Relaxed structures: Fe2CoGe

In Fe2CoGe, a fraction x of the Ge atoms was replaced by Si. Every composition used one cell of 16 atoms with 4 of these sites, and the atoms and the lattice relaxed.

Fe4Co2SiGe (P-4m2), spin-polarized, relaxed in PBEsol:
{"group": "P-4m2", "cell": {"a": 3.942, "c": 5.597}, "sites": [["Co", "2g", 0, 0.5, 0.7553], ["Fe", "1b", 0.5, 0.5, 0], ["Fe", "1d", 0, 0, 0.5], ["Fe", "2g", 0, 0.5, 0.2449], ["Ge", "1c", 0.5, 0.5, 0.5], ["Si", "1a", 0, 0, 0]]}

Fe8Co4Si3Ge (P-43m), spin-polarized, relaxed in r2SCAN:
{"group": "P-43m", "cell": {"a": 5.598}, "sites": [["Co", "4e", 0.2474, 0.2474, 0.7526], ["Fe", "1a", 0, 0, 0], ["Fe", "3c", 0, 0.5, 0.5], ["Fe", "4e", 0.2477, 0.2477, 0.2477], ["Ge", "1b", 0.5, 0.5, 0.5], ["Si", "3d", 0, 0, 0.5]]}

Fe2CoSi (F-43m), spin-polarized, relaxed in PBEsol:
{"group": "F-43m", "cell": {"a": 5.532}, "sites": [["Co", "4b", 0, 0, 0.5], ["Fe", "4a", 0, 0, 0], ["Fe", "4d", 0.25, 0.25, 0.75], ["Si", "4c", 0.25, 0.25, 0.25]]}
